Relaxed crystal structures

Ca5Ni9As7 (P-6), relaxed in r2SCAN:
{"group": "P-6", "cell": {"a": 10.164, "c": 3.923}, "sites": [["Ca", "1a", 0, 0, 0], ["Ca", "1d", "1/3", "2/3", 0.5], ["Ca", "3j", 0.4273, 0.2062, 0], ["Ni", "3j", 0.1281, 0.7342, 0], ["Ni", "3k", 0.0805, 0.3511, 0.5], ["Ni", "3k", 0.4846, 0.4482, 0.5], ["As", "1f", "2/3", "1/3", 0.5], ["As", "3j", 0.0883, 0.4839, 0], ["As", "3k", 0.2312, 0.2444, 0.5]]}

Li2Sr2Ni15 (R-3m), relaxed in r2SCAN:
{"group": "R-3m", "cell": {"a": 8.449, "c": 11.931}, "sites": [["Li", "6c", 0, 0, 0.096], ["Sr", "6c", 0, 0, 0.3446], ["Ni", "9d", 0.5, 0, 0.5], ["Ni", "18f", 0.2914, 0, 0], ["Ni", "18h", 0.1641, 0.8359, 0.1767]]}

Ca2Ni2Cu (Immm), relaxed in r2SCAN:
{"group": "Immm", "cell": {"a": 4.185, "b": 5.014, "c": 8.65}, "sites": [["Ca", "4i", 0, 0, 0.3052], ["Ni", "4g", 0, 0.251, 0], ["Cu", "2b", 0, 0.5, 0.5]]}

NiIr8 (I4/mmm), relaxed in r2SCAN:
{"group": "I4/mmm", "cell": {"a": 8.089, "c": 3.815}, "sites": [["Ni", "2a", 0, 0, 0], ["Ir", "8h", 0.3329, 0.3329, 0], ["Ir", "8i", 0.3329, 0, 0]]}
